Relaxed surfaces of Sc2O3 (Pnma)

Miller indices refer to the conventional cell with roughly a = 5.6 Å, b = 3.0 Å, c = 11.9 Å. A slab's termination, or an adsorbate's site, needn't be the most stable one. Unless it was free, the lattice is the bulk crystal's, which may come from another functional.

A (100) slab (36 O and 24 Sc atoms), relaxed in r2SCAN with the first 28 atoms held:
60
Lattice="3.049 0 0 0 12.0669 0 0 0 31.4464" pbc="T T F"
Sc 2.287 3.639 11.917
O 0.762 5.253 12.158
O 2.287 8.692 12.157
O 2.287 1.269 12.771
O 0.762 10.798 13.063
O 0.762 3.375 13.676
O 2.287 6.814 13.676
Sc 0.762 8.428 13.917
Sc 2.287 11.475 14.261
Sc 0.762 5.442 14.379
Sc 2.287 2.395 14.723
O 0.762 0.78 14.964
O 2.287 9.408 14.964
O 2.287 4.764 15.577
O 0.762 7.303 15.869
O 0.762 2.659 16.483
O 2.287 11.287 16.482
Sc 0.762 9.672 16.723
Sc 2.287 6.625 17.068
Sc 0.762 0.592 17.185
Sc 2.287 3.639 17.53
O 0.762 5.253 17.77
O 2.287 8.692 17.77
O 2.287 1.269 18.384
O 0.762 10.798 18.675
O 0.762 3.375 19.289
O 2.287 6.814 19.289
Sc 0.762 8.428 19.529
O 0.762 10.354 7.677
O 2.287 6.941 7.988
O 0.762 3.599 8.076
Sc 0.762 8.41 8.411
Sc 2.287 11.347 8.569
O 0.762 0.89 8.813
Sc 0.762 5.506 8.783
Sc 2.287 2.609 8.952
O 2.287 9.359 9.545
O 2.287 4.82 9.987
O 0.762 7.249 10.276
O 0.762 2.63 10.826
O 2.287 11.448 10.78
Sc 0.762 9.704 11.129
Sc 0.762 0.658 11.542
Sc 2.287 6.62 11.465
Sc 2.287 11.409 19.904
Sc 0.762 5.447 19.981
Sc 2.287 2.362 20.317
O 2.287 9.437 20.621
O 0.762 0.619 20.667
O 2.287 4.818 21.17
O 0.762 7.247 21.46
O 0.762 2.707 21.901
Sc 0.762 9.458 22.495
O 2.287 11.177 22.634
Sc 2.287 6.561 22.663
Sc 0.762 0.72 22.878
Sc 2.287 3.657 23.035
O 2.287 8.468 23.37
O 0.762 5.126 23.458
O 2.287 1.713 23.769
